Relaxed structures from a DFT study of these cases:
- an O vacancy with added S near the interface of amorphous Al2O3 on bixbyite In2O3(001)
- an O vacancy near the interface of amorphous Al2O3 on bixbyite In2O3(001)

They can include metastable forms and reference structures, such as a clean host or a free molecule. Learned potentials proposed many of the starting structures, and made any amorphous part.

A periodic cell (Al44In48O137S, charge +1, net moment 1 μB), relaxed in r2SCAN:
230
Lattice="10.1571 0 0 0 10.1571 0 0 0 26.5713" pbc="T T T"
O 6.484 4.05 0.139
O 1.993 4.526 0.3
O 3.896 9.504 0.354
In 2.699 7.805 0.961
In 7.89 2.724 1.121
In 0.103 4.979 1.106
In 7.618 7.787 1.147
In 0.229 9.869 1.069
In 5.31 0.603 1.248
In 2.717 2.793 1.261
In 5.373 5.46 1.285
O 9.328 1.272 2.092
O 1.216 6.465 2.14
O 6.319 9.123 2.132
O 4.21 4.058 2.236
O 4.02 6.818 2.341
O 1.729 9.197 2.41
O 8.743 4.162 2.484
O 6.812 6.375 2.534
O 9.085 8.691 2.469
O 3.674 1.353 2.551
O 6.514 1.768 2.629
O 1.372 3.659 2.689
In 7.831 0.146 3.319
In 2.665 5.27 3.316
In 0.481 7.783 3.645
In 9.975 2.698 3.684
In 5.523 7.791 3.669
In 4.92 2.696 3.767
In 2.662 0.175 3.992
In 7.791 5.249 4.063
O 1.343 1.72 4.826
O 6.438 3.708 4.822
O 9.102 6.835 4.797
O 3.998 8.745 4.755
O 8.737 1.292 4.862
O 3.651 4.158 4.907
O 1.724 6.374 4.878
O 6.788 9.217 4.851
O 6.308 6.462 5.237
O 1.242 9.128 5.203
O 4.088 1.357 5.278
O 9.199 4.051 5.26
In 0.141 0.51 6.207
In 2.673 2.724 6.216
In 7.762 2.716 6.217
In 5.208 4.921 6.232
In 0.147 5.609 6.212
In 2.658 7.795 6.204
In 7.743 7.799 6.201
In 5.216 9.983 6.197
O 6.319 1.383 7.163
O 1.25 4.066 7.193
O 4.079 6.455 7.188
O 9.173 9.136 7.17
O 8.714 6.376 7.543
O 3.62 9.223 7.534
O 1.695 1.3 7.574
O 9.096 1.742 7.621
O 6.776 4.138 7.552
O 1.323 6.839 7.646
O 6.394 8.769 7.617
O 4.004 3.682 7.671
In 7.738 0.188 8.373
In 2.66 5.257 8.415
In 0.466 2.719 8.734
In 4.837 7.806 8.724
In 9.927 7.801 8.746
In 5.547 2.716 8.756
In 2.64 0.17 9.084
In 7.743 5.261 9.073
O 9.081 3.67 9.845
O 6.381 6.837 9.81
O 6.775 1.296 9.912
O 3.979 1.733 9.907
O 1.295 8.774 9.895
O 8.695 9.246 9.926
O 1.683 4.137 9.964
O 3.599 6.393 9.954
O 1.193 1.371 10.343
O 6.336 4.08 10.301
O 9.157 6.46 10.314
O 4.052 9.147 10.301
In 5.203 5.621 11.245
In 7.684 7.828 11.227
In 5.174 0.514 11.26
In 2.623 2.679 11.304
In 7.749 2.732 11.267
In 0.118 4.898 11.256
In 2.646 7.827 11.284
In 0.083 10.01 11.301
O 4.082 4.039 12.129
O 6.237 9.132 12.238
O 1.203 6.438 12.311
O 9.137 1.391 12.426
O 6.356 1.769 12.553
O 8.752 4.17 12.586
O 6.736 6.43 12.563
O 9.058 8.767 12.624
O 1.331 3.644 12.748
O 3.984 6.882 12.683
O 1.641 9.192 12.682
O 3.529 1.284 12.814
In 7.643 0.122 13.411
In 2.695 5.268 13.351
In 4.816 2.698 13.74
In 0.387 7.751 13.775
In 9.964 2.741 13.907
In 5.45 7.776 13.926
In 7.867 5.459 14.021
In 2.522 0.071 14.29
O 3.798 4.232 14.798
O 8.912 7.028 14.873
O 6.933 8.949 14.911
S 6.975 3.295 15.008
O 5.656 1.173 15.118
O 1.007 1.397 15.118
O 4.078 9.013 15.059
O 6.075 6.149 15.241
O 2.048 6.257 15.205
O 8.642 0.792 15.319
O 9.328 4.24 15.269
O 1.1 8.857 15.495
Al 7.973 8.058 15.98
Al 10.128 0.084 16.15
Al 4.657 0.082 16.191
Al 7.116 1.114 16.166
Al 2.987 4.903 16.222
Al 5.95 4.811 16.338
O 3.282 1.132 16.387
O 1.539 3.847 16.41
Al 1.612 7.327 16.623
Al 0.006 4.775 16.719
Al 1.842 2.062 16.772
O 9.122 8.979 17.006
O 4.557 4.119 17.19
O 0.088 6.478 17.214
O 6.067 0.009 17.283
O 7.393 4.915 17.433
O 7.032 7.569 17.388
O 2.836 6.145 17.541
O 0.615 0.997 17.585
O 7.398 2.012 17.676
O 1.436 8.401 18.121
O 9.683 3.882 18.249
Al 7.939 3.499 18.394
Al 9.838 8.081 18.421
O 4.247 8.658 18.436
O 2.369 2.789 18.489
Al 7.522 6.31 18.488
Al 4.101 3.17 18.62
Al 5.909 8.293 18.595
Al 6.551 0.865 18.831
Al 2.895 5.825 19.25
Al 0.748 0.624 19.333
Al 0.944 3.533 19.318
Al 2.752 8.728 19.252
O 4.967 1.76 19.358
O 6.097 6.637 19.454
O 8.857 6.921 19.497
O 6.788 9.423 19.619
O 6.889 3.918 19.74
O 9.71 9.474 19.674
O 2.433 0.225 19.841
O 4.06 4.535 19.773
O 1.481 5.046 20.009
O 7.728 1.425 20.159
O 0.271 2.14 20.179
O 2.589 7.259 20.286
Al 5.987 5.39 20.74
Al 8.226 9.82 20.727
Al 3.962 0.99 20.811
Al 6.558 2.583 21.002
Al 8.611 6.806 21.321
Al 9.286 2.229 21.6
O 3.183 2.489 21.579
Al 3.867 4.262 21.611
O 4.537 6.116 21.602
Al 1.694 6.202 21.641
O 5.576 1.229 21.753
O 5.566 3.896 21.841
O 7.415 5.649 21.77
O 7.869 8.369 21.831
O 3.82 9.483 21.796
O 10.108 6.187 22.041
O 9.209 0.506 22.061
O 7.822 2.939 22.178
Al 4.05 7.684 22.231
O 0.168 3.395 22.48
O 2.413 4.707 22.494
Al 1.839 2.854 22.787
O 2.413 7.392 22.843
O 1.537 0.978 22.947
Al 7.025 4.224 23.162
Al 2.985 10.148 23.21
Al 0.06 0.084 23.438
Al 10.027 4.96 23.414
Al 6.956 8.327 23.408
Al 5.765 1.2 23.505
O 5.236 7.805 23.589
O 0.142 8.578 23.97
O 6.946 10.056 24.004
O 4.143 0.934 24.139
O 6.211 2.741 24.199
O 8.509 4.692 24.209
O 6.191 5.412 24.19
O 7.987 7.401 24.465
O 1.678 3.222 24.564
O 0.921 5.895 24.564
Al 1.786 7.721 24.551
O 2.52 9.368 24.668
O 9.541 1.09 24.794
Al 4.88 6.389 24.89
O 4.124 4.596 25.207
Al 2.359 4.921 25.217
Al 7.54 5.821 25.293
Al 7.971 0.397 25.392
Al 9.483 7.805 25.421
O 3.169 6.821 25.465
Al 0.509 2.306 25.571
Al 5.283 3.298 25.584
Al 3.256 0.5 25.756
O 6.054 6.75 26.309
O 0.912 8.098 26.336
O 8.647 9.185 26.319
O 4.242 2.042 26.44
O 1.627 1.215 26.519
O 6.975 1.201 26.532
O 9.621 3.261 26.566
O 8.83 6.37 26.567

A periodic cell (Al44In48O137S, charge +2), relaxed in r2SCAN:
230
Lattice="10.1571 0 0 0 10.1571 0 0 0 26.5713" pbc="T T T"
O 6.524 4.066 0.109
O 1.994 4.545 0.298
O 3.896 9.494 0.337
In 2.692 7.798 0.952
In 7.893 2.72 1.111
In 0.098 4.982 1.079
In 7.61 7.776 1.136
In 0.223 9.857 1.061
In 5.305 0.593 1.238
In 2.719 2.798 1.238
In 5.352 5.449 1.243
O 9.318 1.261 2.085
O 1.203 6.459 2.134
O 6.314 9.115 2.127
O 4.216 4.048 2.226
O 4.011 6.805 2.327
O 1.721 9.183 2.404
O 3.669 1.347 2.538
O 8.748 4.156 2.476
O 6.794 6.358 2.516
O 9.075 8.68 2.462
O 6.512 1.762 2.617
O 1.376 3.643 2.683
In 7.822 0.135 3.309
In 2.657 5.258 3.297
In 0.467 7.769 3.634
In 9.973 2.688 3.669
In 5.513 7.774 3.651
In 4.915 2.684 3.75
In 2.656 0.163 3.972
In 7.779 5.235 4.043
O 3.99 8.729 4.748
O 1.333 1.699 4.82
O 6.429 3.691 4.825
O 9.091 6.819 4.803
O 8.728 1.277 4.859
O 3.642 4.144 4.899
O 1.712 6.352 4.871
O 6.779 9.203 4.851
O 6.301 6.446 5.231
O 1.231 9.11 5.195
O 4.085 1.341 5.269
O 9.183 4.035 5.255
In 0.129 0.486 6.19
In 2.666 2.702 6.194
In 7.754 2.699 6.205
In 5.201 4.903 6.215
In 0.133 5.589 6.196
In 2.644 7.778 6.182
In 7.73 7.781 6.193
In 5.206 9.965 6.183
O 6.307 1.365 7.175
O 1.234 4.039 7.181
O 4.07 6.439 7.177
O 9.159 9.116 7.174
O 3.606 9.203 7.527
O 1.687 1.273 7.566
O 9.078 1.721 7.622
O 6.763 4.116 7.569
O 8.699 6.356 7.568
O 1.305 6.816 7.638
O 6.383 8.749 7.626
O 3.998 3.661 7.661
In 7.72 0.176 8.358
In 2.651 5.234 8.365
In 0.463 2.682 8.712
In 5.542 2.699 8.749
In 4.809 7.795 8.708
In 9.905 7.772 8.736
In 2.628 0.141 9.075
In 7.724 5.235 9.084
O 6.33 6.806 9.826
O 6.757 1.269 9.947
O 3.982 1.718 9.899
O 9.085 3.641 9.855
O 1.712 4.098 9.934
O 3.556 6.367 9.936
O 1.267 8.732 9.89
O 8.675 9.238 9.921
O 1.193 1.341 10.34
O 6.342 4.06 10.349
O 4.036 9.13 10.307
O 9.094 6.433 10.38
In 0.177 4.868 11.18
In 5.112 5.578 11.22
In 7.59 7.886 11.167
In 5.144 0.528 11.289
In 2.641 2.65 11.284
In 7.752 2.666 11.263
In 2.627 7.792 11.271
In 0.068 9.976 11.287
O 4.071 4.012 12.19
O 6.204 9.159 12.247
O 9.127 1.339 12.418
O 1.16 6.37 12.369
O 8.873 4.081 12.589
O 6.565 6.494 12.592
O 9.023 8.681 12.632
O 1.633 9.172 12.638
O 6.37 1.819 12.679
O 1.345 3.599 12.71
O 3.913 6.831 12.685
O 3.547 1.245 12.79
In 7.634 0.063 13.427
In 2.649 5.187 13.437
In 8.063 5.637 13.561
In 4.76 2.652 13.814
In 0.43 7.764 13.772
In 10.068 2.678 13.907
In 5.308 7.757 13.989
In 2.495 0.045 14.263
O 3.626 4.008 14.893
O 8.958 6.851 14.904
O 6.969 8.792 14.868
O 0.985 1.299 15.029
O 4.108 9.135 15.006
S 7.251 3.9 15.146
O 2.283 6.359 15.232
O 8.633 0.896 15.26
O 5.728 1.323 15.274
O 8.929 3.897 15.438
O 1.017 8.851 15.452
O 5.155 6.231 15.584
Al 7.256 1.688 15.942
Al 8.055 8.012 15.957
Al 10.134 0.093 16.133
Al 4.667 0.194 16.149
O 1.086 3.738 16.105
Al 3.64 5.324 16.139
O 3.256 1.218 16.253
Al 1.815 2.192 16.645
Al 6.22 5.382 16.708
Al 1.649 7.137 16.726
Al 9.97 4.689 16.846
O 9.086 8.983 17.019
O 4.916 4.26 17.188
O 0.054 6.416 17.223
O 7.032 7.232 17.198
O 0.628 1.06 17.525
O 5.631 9.837 17.526
O 7.342 1.989 17.63
O 7.771 4.882 17.576
O 2.869 6.041 17.64
O 1.492 8.431 18.013
O 2.455 2.949 18.29
Al 4.219 3.263 18.483
O 9.785 3.848 18.454
Al 9.931 8.204 18.462
Al 8.045 3.339 18.587
Al 7.824 6.325 18.569
Al 5.864 8.233 18.56
Al 6.483 0.775 18.756
O 4.168 7.958 18.935
Al 0.809 0.745 19.276
O 4.97 1.78 19.296
Al 2.646 8.71 19.34
Al 1.165 3.605 19.384
Al 3.305 6.159 19.425
O 6.298 6.567 19.354
O 6.905 9.342 19.525
O 9.026 7.056 19.575
O 9.797 9.596 19.64
O 2.508 0.28 19.7
O 6.89 3.893 19.745
O 4.297 4.549 19.685
O 7.706 1.45 20.031
O 0.403 2.198 20.227
O 1.903 4.938 20.244
O 2.139 7.351 20.322
Al 5.966 5.34 20.621
Al 3.954 1.03 20.749
Al 8.274 9.86 20.679
Al 6.538 2.589 20.973
O 4.357 6.298 21.198
Al 8.63 6.84 21.386
O 3.134 2.491 21.494
Al 3.759 4.229 21.45
Al 9.37 2.294 21.644
O 5.569 1.241 21.713
O 7.362 5.702 21.715
Al 1.706 6.184 21.683
O 3.762 9.521 21.746
O 5.501 3.965 21.826
O 7.908 8.423 21.826
O 9.205 0.562 22.031
O 7.837 2.979 22.108
O 10.106 6.137 22.064
Al 4.031 7.744 22.195
O 0.221 3.429 22.55
O 2.559 4.693 22.683
O 1.523 1.002 22.937
Al 1.896 2.88 22.85
O 2.45 7.37 22.876
Al 6.985 4.253 23.115
Al 2.963 0.015 23.19
Al 0.047 0.092 23.418
Al 6.959 8.338 23.38
Al 5.753 1.21 23.479
Al 10.006 4.972 23.462
O 5.245 7.781 23.498
O 0.141 8.582 23.945
O 6.927 10.062 23.986
O 4.129 0.956 24.102
O 6.2 2.755 24.155
O 8.464 4.692 24.188
O 6.158 5.431 24.156
O 7.983 7.394 24.43
O 1.723 3.176 24.625
O 0.912 5.89 24.588
Al 1.792 7.729 24.557
O 2.521 9.381 24.648
O 9.53 1.087 24.78
Al 4.866 6.39 24.895
Al 2.38 4.905 25.198
O 4.16 4.617 25.327
Al 7.511 5.816 25.282
Al 7.958 0.395 25.38
Al 9.474 7.803 25.401
O 3.171 6.835 25.46
Al 0.509 2.28 25.582
Al 5.309 3.286 25.583
Al 3.253 0.5 25.746
O 6.054 6.764 26.288
O 0.906 8.104 26.319
O 8.632 9.18 26.302
O 4.248 2.03 26.425
O 1.621 1.19 26.531
O 6.96 1.214 26.509
O 8.819 6.37 26.544
O 9.621 3.254 26.553

A periodic cell (Al44In48O137S, charge +2), relaxed in r2SCAN:
230
Lattice="10.1571 0 0 0 10.1571 0 0 0 26.5713" pbc="T T T"
O 8.831 6.375 -0.001
O 6.494 4.066 0.132
O 1.997 4.535 0.305
O 3.898 9.51 0.355
In 2.701 7.815 0.962
In 7.892 2.735 1.119
In 0.105 4.991 1.103
In 7.617 7.797 1.145
In 0.229 9.877 1.066
In 5.311 0.612 1.248
In 2.718 2.801 1.261
In 5.374 5.47 1.283
O 9.329 1.283 2.092
O 1.217 6.476 2.138
O 6.322 9.136 2.13
O 4.213 4.068 2.233
O 4.021 6.828 2.342
O 1.73 9.209 2.409
O 8.744 4.175 2.482
O 6.81 6.388 2.532
O 9.084 8.704 2.466
O 3.678 1.365 2.55
O 6.515 1.783 2.627
O 1.376 3.669 2.691
In 7.833 0.162 3.312
In 2.665 5.283 3.307
In 0.48 7.798 3.636
In 9.974 2.713 3.676
In 5.52 7.807 3.66
In 4.923 2.712 3.76
In 2.659 0.194 3.984
In 7.792 5.267 4.054
O 3.999 8.768 4.749
O 1.342 1.738 4.827
O 6.436 3.729 4.821
O 9.102 6.855 4.794
O 6.787 9.24 4.847
O 8.735 1.31 4.864
O 3.651 4.178 4.905
O 1.724 6.389 4.872
O 6.31 6.485 5.235
O 1.238 9.147 5.199
O 4.087 1.381 5.277
O 9.199 4.07 5.256
In 0.141 0.532 6.198
In 2.672 2.746 6.205
In 7.764 2.739 6.202
In 5.207 4.945 6.218
In 0.147 5.628 6.194
In 2.656 7.818 6.184
In 7.742 7.824 6.187
In 5.218 10.009 6.179
O 6.318 1.411 7.165
O 1.243 4.086 7.191
O 4.076 6.479 7.176
O 9.169 9.164 7.167
O 8.718 6.401 7.538
O 3.615 9.251 7.522
O 1.69 1.326 7.575
O 9.09 1.773 7.627
O 6.778 4.161 7.551
O 1.323 6.862 7.635
O 6.395 8.804 7.611
O 4.003 3.709 7.669
In 7.733 0.222 8.356
In 2.654 5.282 8.383
In 0.464 2.742 8.726
In 5.554 2.744 8.737
In 4.826 7.844 8.691
In 9.927 7.824 8.718
In 2.641 0.195 9.069
In 7.745 5.289 9.055
O 6.366 6.863 9.768
O 6.778 1.326 9.931
O 3.989 1.764 9.893
O 9.089 3.7 9.875
O 3.575 6.426 9.935
O 1.289 8.796 9.881
O 8.695 9.286 9.911
O 1.689 4.167 9.958
O 1.196 1.396 10.349
O 6.35 4.11 10.306
O 9.142 6.495 10.316
O 4.051 9.177 10.298
In 0.132 4.943 11.232
In 5.162 5.644 11.172
In 7.654 7.894 11.161
In 5.173 0.562 11.252
In 2.641 2.709 11.267
In 7.751 2.758 11.262
In 2.637 7.857 11.264
In 0.081 10.015 11.275
O 4.099 4.062 12.127
O 6.236 9.2 12.232
O 1.209 6.446 12.316
O 9.129 1.392 12.403
O 6.659 6.512 12.469
O 6.371 1.855 12.612
O 9.035 8.767 12.618
O 1.367 3.665 12.737
O 8.819 4.199 12.654
O 3.966 6.913 12.671
O 1.612 9.197 12.671
O 3.525 1.281 12.788
In 2.726 5.288 13.346
In 7.648 0.132 13.422
In 4.785 2.68 13.743
In 10.062 2.678 13.814
In 0.351 7.743 13.752
In 7.728 5.521 13.861
In 5.419 7.817 13.893
In 2.509 0.057 14.264
O 3.776 4.159 14.793
O 8.901 6.893 14.869
O 6.95 8.888 14.88
O 4.13 9.109 15.005
O 0.988 1.361 15.094
O 5.709 1.381 15.191
S 7.513 3.356 15.178
O 6.037 6.048 15.164
O 2.112 6.242 15.204
O 8.64 0.714 15.333
O 9.123 3.866 15.49
O 1.089 8.809 15.479
Al 7.98 8 15.968
Al 4.691 0.193 16.128
Al 10.131 0.029 16.154
Al 7.154 1.129 16.202
Al 2.976 4.867 16.21
O 3.269 1.17 16.331
O 1.453 3.837 16.325
Al 6.055 4.822 16.394
Al 1.599 7.264 16.626
Al 1.818 2.06 16.753
Al 10.099 4.704 16.817
O 9.124 8.915 17.001
O 4.643 4.091 17.164
O 0.069 6.413 17.186
O 6.064 0.017 17.251
O 7.009 7.504 17.358
O 7.488 4.897 17.491
O 0.619 0.971 17.573
O 2.809 6.065 17.556
O 7.43 1.997 17.715
O 1.434 8.353 18.108
O 9.703 3.841 18.344
O 2.376 2.827 18.431
Al 9.844 8.086 18.449
Al 7.963 3.452 18.499
Al 7.561 6.313 18.521
O 4.246 8.598 18.456
Al 4.128 3.164 18.603
Al 5.905 8.253 18.593
Al 6.534 0.844 18.835
Al 0.75 0.614 19.335
O 4.949 1.729 19.337
Al 2.903 5.812 19.277
Al 2.747 8.706 19.252
Al 0.989 3.508 19.382
O 6.123 6.617 19.461
O 8.888 6.925 19.515
O 6.808 9.397 19.584
O 9.711 9.476 19.669
O 2.435 0.214 19.812
O 6.861 3.901 19.766
O 4.075 4.517 19.763
O 1.508 5.022 20.056
O 7.71 1.416 20.163
O 0.294 2.111 20.206
O 2.559 7.252 20.29
Al 8.224 9.818 20.733
Al 3.954 0.98 20.809
Al 5.992 5.383 20.758
Al 6.557 2.572 21.033
Al 8.622 6.808 21.351
Al 9.308 2.221 21.639
O 3.171 2.487 21.556
Al 3.868 4.251 21.61
O 4.529 6.121 21.576
Al 1.703 6.196 21.671
O 5.567 1.224 21.756
O 7.426 5.641 21.771
O 7.862 8.369 21.83
O 3.808 9.482 21.789
O 5.565 3.895 21.862
O 9.209 0.494 22.066
O 10.116 6.182 22.057
O 7.834 2.933 22.188
Al 4.054 7.685 22.236
O 0.183 3.401 22.488
O 2.436 4.701 22.522
Al 1.852 2.853 22.805
O 1.536 0.978 22.943
O 2.422 7.392 22.854
Al 7.029 4.215 23.181
Al 2.98 10.143 23.213
Al 0.065 0.077 23.448
Al 10.029 4.959 23.435
Al 6.956 8.328 23.417
Al 5.759 1.196 23.514
O 5.239 7.804 23.585
O 0.144 8.57 23.969
O 6.945 10.057 24.006
O 4.134 0.94 24.134
O 6.212 2.738 24.201
O 8.509 4.686 24.221
O 6.193 5.416 24.189
O 7.991 7.395 24.462
O 1.684 3.219 24.576
O 0.927 5.894 24.572
Al 1.788 7.721 24.563
O 2.515 9.373 24.673
O 9.543 1.094 24.792
Al 4.882 6.39 24.897
O 4.132 4.601 25.217
Al 2.367 4.925 25.223
Al 7.538 5.819 25.304
Al 7.971 0.404 25.394
Al 9.482 7.806 25.424
O 3.173 6.825 25.47
Al 0.51 2.307 25.579
Al 5.288 3.301 25.59
Al 3.252 0.506 25.76
O 6.056 6.759 26.308
O 0.912 8.101 26.337
O 8.647 9.19 26.315
O 4.243 2.047 26.439
O 1.626 1.217 26.524
O 6.976 1.212 26.531
O 9.624 3.268 26.568

A periodic cell (Al44In48O137S, charge +2), relaxed in r2SCAN:
230
Lattice="10.1571 0 0 0 10.1571 0 0 0 26.5713" pbc="T T T"
O 6.502 4.061 0.122
O 2.002 4.534 0.302
O 3.902 9.503 0.355
In 2.704 7.806 0.952
In 7.898 2.73 1.109
In 0.108 4.988 1.09
In 7.616 7.79 1.136
In 0.231 9.866 1.057
In 5.314 0.609 1.242
In 2.722 2.797 1.25
In 5.373 5.462 1.273
O 9.334 1.276 2.087
O 1.217 6.469 2.136
O 6.325 9.131 2.126
O 4.217 4.064 2.23
O 4.022 6.822 2.338
O 1.732 9.202 2.405
O 3.682 1.363 2.546
O 8.75 4.169 2.477
O 6.809 6.382 2.526
O 9.085 8.697 2.461
O 6.52 1.78 2.624
O 1.384 3.662 2.687
In 7.839 0.158 3.302
In 2.666 5.279 3.299
In 0.485 7.796 3.628
In 9.978 2.71 3.665
In 5.522 7.804 3.65
In 4.929 2.709 3.752
In 2.662 0.192 3.974
In 7.798 5.266 4.044
O 4.005 8.767 4.744
O 1.347 1.739 4.823
O 6.44 3.731 4.817
O 9.107 6.853 4.789
O 6.792 9.239 4.84
O 8.739 1.309 4.858
O 3.655 4.179 4.901
O 1.73 6.387 4.871
O 6.315 6.485 5.23
O 1.243 9.147 5.195
O 4.09 1.382 5.272
O 9.207 4.07 5.252
In 0.147 0.535 6.188
In 2.676 2.75 6.197
In 7.77 2.741 6.192
In 5.212 4.947 6.209
In 0.153 5.63 6.189
In 2.662 7.819 6.176
In 7.748 7.824 6.176
In 5.224 10.011 6.168
O 6.322 1.415 7.154
O 1.251 4.092 7.198
O 4.081 6.48 7.174
O 9.177 9.167 7.155
O 6.784 4.164 7.549
O 8.726 6.406 7.532
O 3.623 9.254 7.517
O 1.696 1.333 7.572
O 9.098 1.779 7.62
O 1.333 6.864 7.635
O 6.403 8.807 7.602
O 4.006 3.712 7.666
In 7.742 0.226 8.338
In 2.663 5.285 8.384
In 0.469 2.748 8.721
In 5.56 2.75 8.727
In 4.835 7.844 8.679
In 9.938 7.834 8.707
In 7.752 5.295 9.047
In 2.652 0.207 9.06
O 6.375 6.866 9.754
O 6.792 1.335 9.91
O 3.994 1.782 9.905
O 9.1 3.715 9.867
O 3.588 6.422 9.942
O 1.299 8.812 9.872
O 8.708 9.298 9.898
O 1.7 4.176 9.978
O 1.203 1.413 10.344
O 6.347 4.11 10.31
O 9.157 6.505 10.304
O 4.061 9.181 10.284
In 7.67 7.901 11.142
In 5.196 0.556 11.217
In 0.141 4.961 11.232
In 5.182 5.655 11.177
In 2.633 2.719 11.284
In 7.768 2.763 11.251
In 2.643 7.87 11.254
In 0.091 10.033 11.267
O 4.104 4.078 12.195
O 6.254 9.205 12.213
O 1.218 6.466 12.312
O 9.151 1.42 12.4
O 6.691 6.515 12.448
O 6.384 1.83 12.578
O 8.826 4.211 12.636
O 9.046 8.784 12.597
O 3.982 6.931 12.663
O 1.623 9.213 12.663
O 3.506 1.293 12.783
O 1.407 3.692 12.803
In 7.679 0.143 13.41
In 2.743 5.336 13.362
In 4.803 2.651 13.689
In 0.357 7.773 13.745
In 10.049 2.716 13.849
In 7.785 5.555 13.858
In 5.44 7.865 13.865
In 2.488 0.076 14.279
O 4.018 4.333 14.909
O 8.921 6.939 14.864
O 6.958 8.928 14.869
O 4.128 9.133 14.985
O 0.953 1.36 15.091
O 6.102 6.147 15.116
O 5.668 1.415 15.184
S 7.39 3.346 15.169
O 2.094 6.229 15.198
O 8.627 0.749 15.325
O 9.002 3.94 15.396
O 1.086 8.813 15.48
Al 5.563 4.717 15.921
Al 7.956 8.009 15.968
Al 4.657 0.214 16.129
Al 10.108 0.037 16.16
Al 7.132 1.146 16.194
O 3.228 1.198 16.288
O 1.334 3.834 16.292
Al 2.812 4.86 16.254
Al 1.567 7.272 16.637
Al 1.767 2.079 16.766
Al 9.801 4.746 16.913
O 9.105 8.929 16.995
O 6.037 0.043 17.227
O 4.61 4.08 17.229
O 0.056 6.44 17.206
O 6.996 7.507 17.35
O 7.886 4.904 17.457
O 0.612 0.953 17.582
O 2.766 6.066 17.567
O 7.437 1.983 17.711
O 1.421 8.366 18.11
O 2.383 2.826 18.416
O 9.762 3.698 18.383
Al 9.821 8.072 18.442
O 4.242 8.575 18.444
Al 7.986 3.436 18.496
Al 7.556 6.269 18.464
Al 4.133 3.151 18.635
Al 5.896 8.206 18.602
Al 6.533 0.829 18.822
Al 2.746 8.69 19.247
Al 0.751 0.583 19.343
O 4.948 1.708 19.347
Al 2.891 5.793 19.286
Al 1.018 3.465 19.416
O 6.116 6.564 19.419
O 8.854 6.927 19.506
O 6.792 9.38 19.571
O 6.829 3.886 19.718
O 9.7 9.46 19.673
O 2.445 0.196 19.81
O 4.061 4.505 19.787
O 1.507 4.999 20.078
O 7.708 1.396 20.153
O 0.344 2.064 20.26
O 2.554 7.238 20.288
Al 5.985 5.358 20.731
Al 8.211 9.802 20.727
Al 3.957 0.961 20.814
Al 6.556 2.556 21.012
Al 8.607 6.793 21.327
Al 9.317 2.202 21.648
O 3.173 2.474 21.563
Al 3.869 4.244 21.625
O 4.537 6.113 21.577
Al 1.694 6.181 21.671
O 5.572 1.208 21.755
O 7.417 5.621 21.752
O 7.846 8.353 21.825
O 3.809 9.467 21.794
O 5.567 3.877 21.851
O 9.19 0.477 22.076
O 10.104 6.174 22.052
O 7.838 2.933 22.159
Al 4.053 7.671 22.236
O 0.183 3.388 22.506
O 2.438 4.691 22.54
Al 1.852 2.837 22.81
O 1.531 0.961 22.948
O 2.418 7.378 22.853
Al 7.028 4.212 23.158
Al 2.978 10.129 23.215
Al 0.059 0.06 23.445
Al 10.018 4.955 23.429
Al 6.952 8.315 23.414
Al 5.759 1.184 23.51
O 5.233 7.795 23.59
O 0.144 8.555 23.97
O 6.94 10.042 24.01
O 4.133 0.928 24.134
O 6.217 2.726 24.192
O 8.502 4.674 24.214
O 6.188 5.404 24.18
O 7.987 7.382 24.461
O 1.699 3.196 24.584
O 0.92 5.88 24.572
Al 1.786 7.709 24.559
O 2.516 9.359 24.676
O 9.544 1.078 24.795
Al 4.88 6.382 24.89
O 4.133 4.592 25.219
Al 2.366 4.909 25.213
Al 7.532 5.803 25.298
Al 7.969 0.391 25.39
Al 9.48 7.79 25.42
O 3.171 6.814 25.467
Al 0.513 2.292 25.575
Al 5.294 3.294 25.578
Al 3.255 0.496 25.756
O 6.054 6.75 26.303
O 0.909 8.088 26.338
O 8.646 9.177 26.312
O 4.249 2.04 26.436
O 1.629 1.205 26.526
O 6.982 1.203 26.531
O 9.632 3.259 26.563
O 8.828 6.362 26.567
